Relaxed point defects in Mg3Nb2O8 (C2/c)

Each is one defect in a periodic cell, named by the atoms that it adds and removes. Nearby atoms may have rearranged, and its site needn't be the most stable one. Unless it was free, the lattice is the bulk crystal's, which may come from another functional.

Nb in place of one O atom (Mg24Nb17O63, charge +2, atomic moments summing to 0.9 μB), loosely relaxed in r2SCAN:
104
Lattice="-9.7646 -2.9644 4.4374 -9.1045 2.9644 -5.7916 0.6601 -5.9287 -10.2291" pbc="T T T"
O -12.122 -3.801 -13.147
O -7.484 -3.577 -13.036
Nb -10.633 -4.867 -12.329
Mg -8.672 -1.992 -12.194
Nb -6.512 -4.831 -12.144
Mg -3.567 -5.074 -11.796
O -9.725 -3.597 -11.41
O -5.128 -3.807 -11.235
O -17.215 -5.182 -11.14
O -12.153 -5.264 -10.944
O -12.434 -2.143 -10.588
O -7.505 -5.219 -10.431
O -7.681 -2.274 -10.413
Nb -15.993 -3.818 -10.108
O -2.987 -5.057 -9.901
Mg -12.94 -3.855 -9.836
Nb -11.035 -1.006 -9.747
Mg -8.854 -3.83 -9.598
Nb -6.702 -1.026 -9.507
O -14.604 -4.991 -9.407
Mg -4.522 -3.783 -9.33
Nb -1.604 -3.963 -9.032
O -10.237 -5.24 -8.853
O -10.035 -2.263 -8.864
O -5.31 -2.109 -8.649
O -17.175 -3.561 -8.473
O -12.511 -6.516 -8.403
O -5.351 -5.355 -8.315
O -0.589 -5.227 -8.168
O -12.569 -3.771 -7.954
O -7.712 -6.619 -7.908
O -7.725 -0.669 -7.886
O -7.902 -3.706 -7.844
O -3.065 -3.551 -7.703
Mg -14.096 -5.07 -7.435
Mg -13.419 -2.125 -7.337
Mg -9.464 -8.077 -7.103
Nb -11.178 -4.879 -7.149
Mg -9.033 -2.072 -7.08
Nb -6.823 -4.897 -6.93
Nb -6.77 -8.148 -6.798
Mg -4.671 -2.144 -6.765
Mg -3.814 -5.071 -6.715
O -15 -3.567 -6.439
O -10.424 -6.577 -6.299
O -10.167 -3.646 -6.261
O -10.419 -0.698 -6.313
O -5.406 -3.874 -6.113
O -17.286 -2.266 -5.91
O -12.672 -5.303 -5.814
O -5.553 -0.596 -5.78
O -12.738 0.588 -5.779
O -0.972 -3.623 -5.628
O -12.766 -2.127 -5.453
O -8.038 -2.233 -5.296
O -7.763 -5.171 -5.238
O -7.788 0.706 -5.228
O -3.235 -2.346 -5.146
Mg -14.29 -0.806 -4.909
Mg -13.541 -3.808 -4.805
Nb -11.362 -1.071 -4.637
Mg -9.173 -3.849 -4.494
Mg -9.196 2.091 -4.546
Nb -7.021 -1.021 -4.389
Mg -4.838 -3.807 -4.208
Mg -4.067 -0.826 -4.134
O -15.145 -2.295 -3.85
O -10.472 0.645 -3.786
O -10.549 -5.246 -3.744
O -10.339 -2.277 -3.726
O -5.621 -2.104 -3.584
O -17.823 -0.682 -3.341
O -5.764 -5.307 -3.227
O -12.793 -0.645 -3.239
O -5.708 0.638 -3.198
O -1.166 -2.304 -3.058
O -12.915 -3.821 -2.919
O -8.2 -3.612 -2.715
O -7.967 -0.634 -2.692
O -3.433 -3.591 -2.58
Nb -16.611 -2.026 -2.494
Mg -13.714 -2.18 -2.263
Mg -13.943 0.673 -2.327
O -3.508 -0.856 -2.226
Nb -11.518 -4.882 -2.07
Mg -9.342 -2.063 -1.96
Nb -7.258 -4.895 -1.803
Mg -5.034 -2.155 -1.69
O -15.179 -0.739 -1.643
Nb -2.165 -2.008 -1.386
O -10.507 -3.642 -1.178
O -10.628 -0.628 -1.201
O -5.819 -3.81 -0.994
O -5.837 -0.666 -0.609
O -13.104 -2.072 -0.383
O -1.204 -0.745 -0.45
O -8.344 -2.259 -0.162
Mg -14.61 -0.832 0.261
Nb -11.708 -0.962 0.435
Mg -9.567 -3.871 0.617
Nb -7.37 -0.908 0.569
Mg -4.409 -0.799 1.01
O -10.761 -2.28 1.295
O -6.072 -2.13 1.765

Nb in place of one O atom (Mg24Nb17O63, charge +4, atomic moments summing to 0.9 μB), loosely relaxed in r2SCAN:
104
Lattice="-9.7646 -2.9644 4.4374 -9.1045 2.9644 -5.7916 0.6601 -5.9287 -10.2291" pbc="T T T"
O -12.282 -3.85 -13.189
O -7.79 -3.672 -12.952
Mg -13.807 -5.134 -12.619
Nb -10.963 -5.075 -12.424
Mg -9.242 -2.209 -12.217
Nb -6.521 -5.032 -12.089
Mg -3.625 -5.103 -11.854
Nb -6.533 -2.348 -11.913
O -10.119 -3.768 -11.329
O -5.106 -3.682 -11.236
O -12.38 -5.364 -10.958
O -12.385 -2.075 -10.588
O -7.875 -2.242 -10.468
O -7.488 -5.276 -10.389
O -3.029 -5.061 -9.968
Mg -11.704 -3.776 -9.877
Mg -8.823 -3.917 -9.69
Nb -11.025 -0.888 -9.725
Nb -6.649 -0.918 -9.366
Mg -4.547 -3.842 -9.322
O -15.014 -5.175 -9.233
Nb -1.641 -3.978 -9.112
O -10.302 -5.203 -8.977
O -10.132 -2.324 -8.943
O -5.298 -2.126 -8.714
O -17.053 -3.628 -8.535
O -12.527 -6.543 -8.424
O -5.433 -5.327 -8.35
O -0.606 -5.281 -8.321
O -12.418 -3.782 -8.046
O -7.716 -6.611 -7.854
O -7.886 -3.644 -7.925
O -7.758 -0.661 -7.777
O -3.084 -3.623 -7.741
Mg -13.689 -5.149 -7.562
Mg -13.301 -2.128 -7.444
Mg -9.14 -7.983 -7.236
Nb -11.016 -4.93 -7.152
Nb -6.884 -4.902 -7.056
Mg -9.059 -2.064 -7.113
Mg -4.735 -2.142 -6.778
Mg -3.931 -5.135 -6.669
O -15.037 -3.712 -6.656
O -10.436 -0.697 -6.353
O -10.315 -6.615 -6.34
O -10.094 -3.642 -6.288
O -5.501 -3.867 -6.128
O -5.592 -6.615 -5.886
O -12.545 -5.296 -5.868
O -17.327 -2.281 -5.909
O -5.609 -0.596 -5.815
O -12.688 0.609 -5.84
O -1.01 -3.589 -5.66
O -12.829 -2.167 -5.52
O -7.846 -5.359 -5.3
O -8.039 -2.322 -5.33
O -7.88 0.72 -5.257
O -3.278 -2.328 -5.156
Mg -14.296 -0.845 -4.91
Mg -13.468 -3.873 -4.843
Nb -11.391 -1.134 -4.712
Mg -9.182 -3.898 -4.508
Mg -9.351 1.873 -4.463
Nb -7.07 -1.059 -4.44
Nb -6.551 -6.455 -4.29
Mg -4.738 -3.683 -4.287
Mg -4.155 -0.807 -4.142
O -15.266 -2.367 -3.957
O -10.581 -5.285 -3.777
O -10.398 -2.35 -3.782
O -10.624 0.543 -3.811
O -5.66 -2.095 -3.576
O -17.682 -0.627 -3.362
O -5.697 -5.163 -3.26
O -12.877 -0.674 -3.286
O -5.719 0.655 -3.208
O -1.108 -2.258 -3.044
O -12.981 -3.83 -2.947
O -8.106 -0.683 -2.843
O -8.224 -3.684 -2.741
O -3.417 -3.522 -2.602
Nb -16.717 -1.926 -2.487
Mg -13.797 -2.177 -2.28
O -3.477 -0.838 -2.256
Nb -11.563 -4.872 -2.115
Mg -9.397 -2.069 -2.003
Nb -7.276 -4.834 -1.716
Mg -5.028 -2.141 -1.694
O -15.297 -0.838 -1.709
Nb -2.122 -1.9 -1.366
O -10.544 -3.66 -1.208
O -10.747 -0.718 -1.237
O -5.798 -3.852 -1.019
O -5.915 -0.621 -0.693
O -1.035 -0.673 -0.494
O -13.141 -2.125 -0.41
O -8.38 -2.307 -0.223
Mg -14.651 -0.776 0.168
Nb -11.762 -1.073 0.399
Mg -9.574 -3.836 0.594
Nb -7.386 -1.065 0.688
Mg -4.457 -0.833 0.939
O -10.74 -2.29 1.303
O -5.981 -2.124 1.511

Nb in place of one O atom (Mg24Nb17O63, charge +6, atomic moments summing to 0.9 μB), loosely relaxed in r2SCAN:
104
Lattice="-9.7646 -2.9644 4.4374 -9.1045 2.9644 -5.7916 0.6601 -5.9287 -10.2291" pbc="T T T"
O -12.263 -3.84 -13.193
O -7.727 -3.711 -12.908
Mg -13.774 -5.125 -12.625
Nb -10.95 -5.064 -12.415
Mg -9.31 -2.168 -12.209
Nb -6.539 -2.331 -12.045
Mg -3.581 -5.086 -11.871
O -10.076 -3.761 -11.332
O -5.186 -3.672 -11.304
O -12.364 -5.359 -10.96
O -12.372 -2.074 -10.588
O -7.725 -2.176 -10.498
O -7.483 -5.28 -10.399
O -3.061 -5.054 -9.974
Mg -11.691 -3.772 -9.869
Mg -8.808 -3.91 -9.698
Nb -11.026 -0.878 -9.722
Mg -4.574 -3.823 -9.361
Nb -6.698 -0.876 -9.258
O -15.011 -5.158 -9.233
Nb -1.659 -3.989 -9.104
O -10.291 -5.195 -8.975
O -10.094 -2.312 -8.972
O -5.32 -2.096 -8.72
O -17.078 -3.655 -8.568
O -12.524 -6.528 -8.431
O -5.458 -5.311 -8.373
O -0.6 -5.288 -8.309
O -12.42 -3.775 -8.036
O -7.858 -3.585 -7.955
O -7.742 -6.591 -7.835
O -7.792 -0.646 -7.761
O -3.109 -3.613 -7.747
Mg -13.683 -5.146 -7.558
Mg -13.265 -2.109 -7.442
Mg -9.162 -7.977 -7.21
Nb -11.023 -4.947 -7.159
Nb -6.884 -4.864 -7.081
Mg -9.11 -2.086 -7.107
Mg -4.697 -2.164 -6.784
Mg -3.924 -5.133 -6.669
O -15.149 -3.778 -6.667
O -10.447 -0.707 -6.35
O -10.337 -6.622 -6.324
O -10.096 -3.662 -6.29
O -5.505 -3.867 -6.125
O -5.575 -6.609 -5.9
O -12.574 -5.323 -5.874
O -17.343 -2.3 -5.886
O -5.631 -0.603 -5.854
O -12.703 0.601 -5.839
O -1 -3.556 -5.643
O -12.843 -2.176 -5.509
O -8.036 -2.34 -5.355
O -7.847 -5.34 -5.311
O -3.277 -2.33 -5.162
O -7.875 0.73 -5.219
Mg -14.284 -0.829 -4.919
Mg -13.422 -3.896 -4.831
Nb -11.393 -1.138 -4.705
Mg -9.2 -3.914 -4.503
Nb -7.035 -1.097 -4.498
Mg -9.374 1.879 -4.456
Nb -6.558 -6.416 -4.339
Mg -4.725 -3.69 -4.29
Mg -4.106 -0.818 -4.13
O -15.318 -2.367 -3.994
O -10.598 -5.293 -3.78
O -10.4 -2.361 -3.782
O -10.607 0.526 -3.798
O -5.657 -2.096 -3.59
O -5.707 -5.162 -3.254
O -12.884 -0.661 -3.287
O -17.669 -0.609 -3.33
O -5.717 0.646 -3.209
O -1.106 -2.255 -3.026
O -12.987 -3.823 -2.94
O -8.08 -0.743 -2.825
O -8.231 -3.712 -2.733
O -3.421 -3.509 -2.606
Nb -16.708 -1.87 -2.417
Mg -13.746 -2.162 -2.264
O -3.481 -0.841 -2.242
Nb -11.554 -4.865 -2.116
Mg -9.416 -2.108 -1.992
Nb -7.177 0.714 -1.875
Nb -7.285 -4.858 -1.695
Mg -5.013 -2.159 -1.697
O -15.272 -0.826 -1.697
Nb -2.12 -1.902 -1.351
O -10.553 -3.653 -1.191
O -10.733 -0.719 -1.239
O -5.806 -3.868 -1.021
O -5.965 -0.628 -0.735
O -1.036 -0.674 -0.48
O -13.135 -2.122 -0.395
O -8.381 -2.316 -0.204
Mg -14.607 -0.757 0.184
Nb -11.738 -1.063 0.397
Mg -9.589 -3.834 0.612
Nb -7.42 -1.077 0.742
Mg -4.448 -0.831 0.94
O -10.74 -2.285 1.318
O -5.981 -2.112 1.508

Nb in place of one O atom (Mg24Nb17O63, charge -2, atomic moments summing to 0.9 μB), loosely relaxed in r2SCAN:
104
Lattice="-9.7646 -2.9644 4.4374 -9.1045 2.9644 -5.7916 0.6601 -5.9287 -10.2291" pbc="T T T"
O -12.265 -3.807 -13.12
O -7.53 -3.785 -12.942
Mg -13.809 -5.094 -12.549
Nb -10.902 -4.941 -12.291
Nb -6.468 -4.992 -12.036
Mg -8.657 -2.384 -12.049
Mg -3.507 -5.085 -11.724
O -9.86 -3.762 -11.333
O -5.112 -3.848 -11.226
O -17.083 -5.308 -11.104
O -12.367 -5.316 -10.926
O -12.357 -2.118 -10.642
O -7.488 -5.29 -10.366
O -7.648 -2.38 -10.33
Nb -16.1 -4.043 -10.124
Mg -13.215 -3.769 -9.915
Nb -10.961 -0.963 -9.879
O -2.978 -5.092 -9.833
Mg -8.84 -3.915 -9.554
Nb -6.69 -1.007 -9.539
O -14.711 -5.144 -9.293
Mg -4.545 -3.831 -9.311
O -14.728 -2.413 -9.061
Nb -1.612 -3.77 -8.993
O -10.227 -5.277 -8.895
O -9.953 -2.2 -8.944
O -5.293 -2.112 -8.67
O -12.479 -6.577 -8.386
O -12.403 -0.636 -8.394
O -5.452 -5.297 -8.283
O -0.404 -5.07 -8.117
O -12.583 -3.828 -8.04
O -7.674 -6.631 -7.786
O -7.895 -3.74 -7.765
O -7.637 -0.666 -7.818
O -3.13 -3.531 -7.626
Mg -14.088 -5.114 -7.433
Mg -13.305 -2.109 -7.374
Nb -11.172 -4.924 -7.201
Mg -9.016 -2.013 -7.151
Mg -9.042 -7.998 -7.022
Nb -6.9 -4.963 -6.807
Mg -4.683 -2.14 -6.776
Mg -4.001 -5.106 -6.701
O -10.39 -6.553 -6.361
O -14.959 -3.595 -6.444
O -10.202 -3.551 -6.444
O -10.369 -0.644 -6.328
O -5.508 -3.809 -6.046
O -12.705 -5.331 -5.864
O -17.196 -2.287 -5.866
O -5.546 -6.503 -5.795
O -12.635 0.616 -5.825
O -0.695 -3.658 -5.707
O -5.543 -0.625 -5.741
O -12.738 -2.113 -5.451
O -8.017 -2.214 -5.354
O -7.825 0.661 -5.258
O -8.035 -5.279 -5.161
O -3.209 -2.376 -5.082
Mg -14.347 -0.862 -4.937
Mg -13.501 -3.816 -4.79
Mg -9.269 -3.581 -4.658
Nb -11.395 -0.935 -4.663
Mg -9.185 2.125 -4.516
Nb -6.995 -1.018 -4.396
Mg -4.757 -3.787 -4.187
O -10.804 -4.753 -4.094
Mg -4.085 -0.843 -4.135
O -15.152 -2.328 -3.858
O -10.29 -2.08 -3.754
O -10.585 0.753 -3.753
O -5.623 -2.136 -3.549
O -17.634 -0.699 -3.414
Nb -9.247 -5.977 -3.222
O -12.831 -0.587 -3.244
O -5.698 0.576 -3.212
O -1.074 -2.267 -3.112
O -12.997 -3.784 -2.897
O -8.361 -3.877 -2.793
O -7.95 -0.747 -2.69
Nb -16.629 -1.935 -2.511
Mg -13.706 -2.121 -2.257
O -3.488 -0.854 -2.237
Nb -11.531 -4.922 -2.144
Nb -7.132 -5.085 -1.904
Mg -9.356 -2.141 -1.945
O -15.223 -0.856 -1.657
Mg -5.028 -2.13 -1.646
Nb -2.069 -1.959 -1.457
O -10.541 -3.644 -1.172
O -10.726 -0.691 -1.204
O -5.721 -3.821 -1.035
O -5.871 -0.621 -0.622
O -1.075 -0.722 -0.523
O -13.083 -2.123 -0.358
O -8.349 -2.243 -0.156
Mg -14.594 -0.853 0.238
Nb -11.677 -1.059 0.48
Mg -9.48 -3.867 0.558
Nb -7.347 -1.014 0.779
Mg -4.379 -0.847 0.99
O -10.658 -2.275 1.392
O -5.934 -2.118 1.57

Nb in place of one Mg atom (Mg23Nb17O64, charge +3), loosely relaxed in r2SCAN:
104
Lattice="-9.7646 -2.9644 4.4374 -9.1045 2.9644 -5.7916 0.6601 -5.9287 -10.2291" pbc="T T T"
O -12.264 -3.799 -13.143
O -7.54 -3.658 -12.955
Mg -13.803 -5.076 -12.561
Nb -10.877 -4.886 -12.297
Mg -8.696 -2.063 -12.18
Nb -6.539 -4.898 -12.055
Mg -3.607 -5.103 -11.818
O -9.856 -3.656 -11.408
O -5.121 -3.822 -11.249
O -17.137 -5.206 -11.076
O -12.342 -5.307 -10.937
O -12.417 -2.105 -10.584
O -7.496 -5.274 -10.385
O -7.715 -2.27 -10.387
Nb -16.085 -4.032 -10.159
O -2.975 -5.106 -9.922
Mg -13.177 -3.789 -9.927
Nb -11.009 -1.046 -9.729
Mg -8.855 -3.876 -9.631
Nb -6.712 -1.036 -9.482
Mg -4.501 -3.772 -9.371
O -14.724 -5.102 -9.339
Nb -1.618 -4.034 -9.103
O -14.818 -2.363 -8.989
O -10.22 -5.27 -8.871
O -10.026 -2.303 -8.831
O -5.286 -2.112 -8.695
O -17.099 -3.615 -8.515
O -12.458 -6.531 -8.345
O -5.354 -5.27 -8.343
O -0.573 -5.21 -8.18
O -12.587 -3.816 -8.023
O -7.633 -6.588 -7.83
O -7.861 -3.661 -7.825
O -7.658 -0.673 -7.815
O -3.009 -3.549 -7.712
Mg -14.148 -5.083 -7.44
Mg -13.313 -2.109 -7.367
Nb -11.24 -4.975 -7.253
Mg -9.009 -7.989 -7.08
Mg -9.009 -2.021 -7.104
Nb -6.778 -4.913 -7.038
Mg -4.725 -2.106 -6.79
Mg -3.866 -5.056 -6.687
O -15.024 -3.555 -6.472
O -10.371 -6.576 -6.305
O -10.383 -0.671 -6.311
O -10.16 -3.695 -6.25
O -5.454 -3.809 -6.11
O -17.263 -2.309 -5.948
O -5.595 -6.518 -5.758
O -12.669 -5.322 -5.83
O -5.547 -0.612 -5.751
O -12.629 0.59 -5.805
O -0.963 -3.629 -5.642
O -12.743 -2.116 -5.471
O -8.063 -2.303 -5.25
O -7.825 0.66 -5.275
O -7.878 -5.18 -5.245
O -3.236 -2.321 -5.126
Mg -14.3 -0.842 -4.878
Mg -13.533 -3.788 -4.807
Nb -11.391 -0.963 -4.656
Nb -9.184 -3.903 -4.51
Mg -9.187 2.06 -4.514
Nb -6.989 -0.969 -4.373
Mg -4.844 -3.802 -4.21
Mg -4.106 -0.825 -4.107
O -15.151 -2.357 -3.879
O -10.487 -5.185 -3.785
O -10.306 -2.299 -3.786
O -10.557 0.664 -3.752
O -5.643 -2.12 -3.553
O -17.623 -0.689 -3.416
O -12.826 -0.619 -3.273
O -5.729 0.594 -3.225
O -1.103 -2.309 -3.084
O -12.903 -3.815 -2.922
O -8.213 -3.695 -2.78
O -7.992 -0.668 -2.721
O -3.381 -3.58 -2.598
Nb -16.609 -1.92 -2.519
Mg -13.69 -2.126 -2.25
O -3.481 -0.856 -2.223
Nb -11.582 -4.908 -1.995
Mg -9.369 -2.012 -1.923
Nb -7.124 -4.975 -1.771
Mg -5.003 -2.131 -1.663
O -15.227 -0.839 -1.674
Nb -2.066 -1.93 -1.412
O -10.504 -3.657 -1.203
O -10.721 -0.665 -1.207
O -5.784 -3.814 -0.999
O -5.878 -0.631 -0.643
O -1.062 -0.692 -0.511
O -13.087 -2.118 -0.342
O -8.346 -2.302 -0.2
Mg -14.611 -0.848 0.211
Nb -11.676 -1.044 0.459
Mg -9.516 -3.87 0.601
Nb -7.348 -1.055 0.695
Mg -4.415 -0.863 0.978
O -10.657 -2.267 1.359
O -5.954 -2.111 1.564

Nb in place of one Mg atom (Mg23Nb17O64, charge +2, atomic moments summing to 0.9 μB), loosely relaxed in r2SCAN:
104
Lattice="-9.7646 -2.9644 4.4374 -9.1045 2.9644 -5.7916 0.6601 -5.9287 -10.2291" pbc="T T T"
O -12.264 -3.801 -13.145
O -7.54 -3.663 -12.956
Mg -13.797 -5.082 -12.562
Nb -10.875 -4.888 -12.295
Mg -8.691 -2.064 -12.182
Nb -6.539 -4.903 -12.054
Mg -3.608 -5.101 -11.817
O -9.854 -3.656 -11.409
O -5.129 -3.821 -11.245
O -17.139 -5.225 -11.078
O -12.341 -5.304 -10.937
O -12.417 -2.106 -10.59
O -7.5 -5.268 -10.383
O -7.712 -2.271 -10.389
Nb -16.094 -4.035 -10.166
O -2.988 -5.105 -9.924
Mg -13.188 -3.788 -9.921
Nb -11.014 -1.032 -9.745
Mg -8.861 -3.872 -9.629
Nb -6.708 -1.032 -9.489
Mg -4.507 -3.778 -9.361
O -14.721 -5.102 -9.335
Nb -1.616 -4.04 -9.092
O -14.801 -2.367 -8.99
O -10.223 -5.267 -8.882
O -10.02 -2.283 -8.848
O -5.29 -2.112 -8.682
O -17.091 -3.625 -8.508
O -12.465 -6.542 -8.357
O -5.376 -5.277 -8.328
O -0.574 -5.229 -8.177
O -12.588 -3.817 -8.026
O -7.645 -6.587 -7.823
O -7.875 -3.663 -7.824
O -7.657 -0.67 -7.816
O -3.027 -3.568 -7.709
Mg -14.14 -5.085 -7.439
Mg -13.322 -2.115 -7.369
Nb -11.237 -4.967 -7.238
Mg -9.014 -7.991 -7.075
Mg -9.019 -2.026 -7.103
Nb -6.809 -4.905 -6.999
Mg -4.704 -2.113 -6.786
Mg -3.893 -5.068 -6.688
O -15.012 -3.566 -6.457
O -10.381 -6.59 -6.308
O -10.202 -3.678 -6.282
O -10.386 -0.667 -6.315
O -5.461 -3.805 -6.105
O -17.255 -2.304 -5.937
O -5.582 -6.533 -5.759
O -12.686 -5.33 -5.828
O -5.535 -0.61 -5.758
O -12.636 0.6 -5.809
O -0.953 -3.627 -5.649
O -12.746 -2.113 -5.468
O -8.06 -2.263 -5.262
O -7.818 0.667 -5.273
O -7.839 -5.237 -5.222
O -3.218 -2.325 -5.144
Mg -14.301 -0.84 -4.881
Mg -13.532 -3.795 -4.813
Nb -11.393 -0.96 -4.654
Nb -9.185 -3.878 -4.513
Mg -9.188 2.059 -4.514
Nb -6.983 -0.968 -4.376
Mg -4.847 -3.806 -4.207
Mg -4.089 -0.83 -4.12
O -15.149 -2.353 -3.876
O -10.528 -5.241 -3.81
O -10.309 -2.259 -3.773
O -10.562 0.673 -3.752
O -5.63 -2.115 -3.559
O -17.624 -0.69 -3.414
O -12.832 -0.613 -3.268
O -5.724 0.6 -3.221
O -1.105 -2.302 -3.087
O -12.897 -3.811 -2.927
O -8.166 -3.676 -2.748
O -7.987 -0.667 -2.719
O -3.382 -3.577 -2.6
Nb -16.61 -1.923 -2.52
Mg -13.689 -2.128 -2.251
O -3.481 -0.855 -2.229
Nb -11.552 -4.903 -2.034
Mg -9.357 -2.022 -1.926
Nb -7.128 -4.962 -1.788
Mg -5.007 -2.132 -1.662
O -15.226 -0.842 -1.672
Nb -2.069 -1.934 -1.415
O -10.49 -3.661 -1.205
O -10.72 -0.664 -1.208
O -5.777 -3.815 -0.994
O -5.881 -0.628 -0.642
O -1.065 -0.696 -0.512
O -13.079 -2.116 -0.35
O -8.351 -2.284 -0.184
Mg -14.603 -0.845 0.214
Nb -11.671 -1.036 0.465
Mg -9.509 -3.871 0.598
Nb -7.35 -1.038 0.71
Mg -4.422 -0.856 0.978
O -10.657 -2.27 1.361
O -5.956 -2.109 1.565
